Relaxed structures from a DFT study of Fe on Hf's site in HfO2 (P21/c)

They can include metastable forms, forms that only their symmetry keeps from distorting, and reference structures, such as a clean host or a free molecule. Many lattices were held, and may come from another functional. Learned potentials proposed many of the starting structures, and made any amorphous part.

A supercell with the defect (1 Fe, 47 Hf and 96 O atoms, charge +2, net moment 4 μB), relaxed in HSE06:
144
Lattice="-4.2489 10.3633 -5.2169 4.2489 10.3633 5.2169 11.0918 -5.1816 -5.2374" pbc="T T T"
Fe 7.846 5.308 -8.686
O 6.301 6.432 -8.09
O 6.767 3.909 -7.732
O 6.61 9.013 -7.715
O 8.46 6.003 -7.078
O 3.408 6.088 -7.053
O 8.487 0.859 -7.025
O 8.49 11.229 -7.042
Hf 5.093 4.97 -6.766
Hf 5.072 10.169 -6.745
Hf 7.333 2.374 -6.291
Hf 2.202 7.567 -6.314
Hf 7.294 7.595 -6.323
O 9.049 -1.751 -6.041
O 3.911 3.486 -6.019
O 9.043 3.467 -6.027
O 9.027 8.628 -6.045
O -1.21 8.664 -5.996
O 3.905 8.662 -6.021
O 10.605 -3.739 -5.564
O 10.848 6.436 -5.353
O 5.748 6.46 -5.4
O 10.884 11.698 -5.36
O 5.747 1.259 -5.336
O 10.856 1.255 -5.349
O 0.604 6.465 -5.329
O 0.595 11.622 -5.32
O 5.759 11.629 -5.341
O 6.22 3.93 -5.123
O 1.105 9.11 -5.11
O 6.231 9.105 -5.119
O 8.072 6.866 -4.489
O 8.055 1.723 -4.424
O 2.941 6.882 -4.435
O -2.462 11.853 -4.363
O 2.928 12.079 -4.424
O 8.083 12.104 -4.426
Hf -0.447 7.956 -4.167
Hf 9.762 7.999 -4.151
Hf 9.741 -2.346 -4.121
Hf 4.653 2.804 -4.148
Hf 9.773 2.8 -4.135
Hf 4.652 7.991 -4.145
Hf -0.453 13.158 -4.098
Hf 4.655 13.175 -4.144
Hf 9.799 13.231 -4.146
Hf 6.859 0.222 -3.701
Hf 11.984 0.21 -3.709
Hf 1.769 5.393 -3.698
Hf 6.882 5.395 -3.71
Hf 11.977 5.403 -3.712
Hf 1.762 10.581 -3.706
Hf 6.888 10.599 -3.706
Hf 11.986 10.596 -3.696
Hf 6.877 15.768 -3.702
O 8.579 -0.849 -3.42
O 3.452 4.267 -3.376
O 8.592 4.301 -3.417
O -1.747 9.534 -3.383
O 3.458 9.478 -3.413
O 8.592 9.489 -3.423
O 3.472 14.667 -3.404
O 8.596 14.663 -3.397
O 5.302 6.499 -2.751
O 5.298 1.336 -2.724
O 10.434 1.331 -2.73
O 0.203 6.503 -2.728
O 10.416 6.528 -2.742
O 0.151 11.677 -2.724
O 5.306 11.698 -2.738
O 10.438 11.759 -2.727
O 5.319 16.877 -2.722
O 5.781 -1.33 -2.506
O 0.668 3.827 -2.499
O 5.78 3.848 -2.492
O 10.908 3.846 -2.508
O 0.588 9.018 -2.523
O 5.778 9.028 -2.509
O 10.905 9.05 -2.508
O 0.66 14.189 -2.509
O 5.789 14.216 -2.505
O 2.502 0.89 -1.822
O 7.609 0.885 -1.817
O 2.497 6.027 -1.806
O 12.708 6.042 -1.841
O 7.629 6.074 -1.846
O 2.472 11.221 -1.812
O 7.625 11.249 -1.832
O 2.509 16.428 -1.822
Hf 4.217 -0.208 -1.535
Hf 4.206 4.942 -1.523
Hf -0.885 4.968 -1.525
Hf 9.333 4.964 -1.539
Hf -0.846 10.131 -1.481
Hf 4.216 10.144 -1.535
Hf 9.332 10.155 -1.534
Hf -0.89 15.34 -1.524
Hf 4.234 15.323 -1.539
Hf 1.312 2.372 -1.133
Hf 6.437 2.374 -1.087
Hf 11.575 2.376 -1.086
Hf 1.331 7.536 -1.082
Hf 6.445 7.556 -1.103
Hf 11.536 7.558 -1.097
Hf 1.332 12.741 -1.081
Hf 6.447 12.739 -1.099
Hf 1.376 17.898 -1.112
O 13.34 3.441 -0.82
O 8.142 3.48 -0.796
O 3.036 8.632 -0.813
O 8.152 8.661 -0.804
O 3.036 13.832 -0.811
O 2.994 3.411 -0.723
O 4.884 6.424 -0.137
O 9.986 6.437 -0.127
O 4.874 11.626 -0.135
O 0.241 3.923 0.131
O 5.306 3.903 0.131
O 10.479 3.926 0.1
O 0.255 9.103 0.111
O 5.341 9.103 0.114
O 10.467 9.107 0.098
O 0.223 14.324 0.112
O 5.348 14.304 0.099
O 0.215 19.851 0.259
O 2.082 6.867 0.787
O 7.187 6.891 0.782
O 12.284 6.916 0.793
O 2.058 12.095 0.8
O 7.192 12.068 0.774
O 2.059 17.306 0.813
Hf 3.789 7.971 1.068
Hf 8.899 7.989 1.07
Hf 3.78 13.177 1.062
Hf 6.014 5.394 1.501
Hf 6.017 10.578 1.505
O 2.571 4.235 1.84
O 2.604 9.479 1.787
O 7.711 9.474 1.817
O 2.617 14.695 1.798
O 4.446 6.484 2.472
O 4.447 11.688 2.461
O 4.908 9.004 2.754
Hf 3.325 10.134 3.637
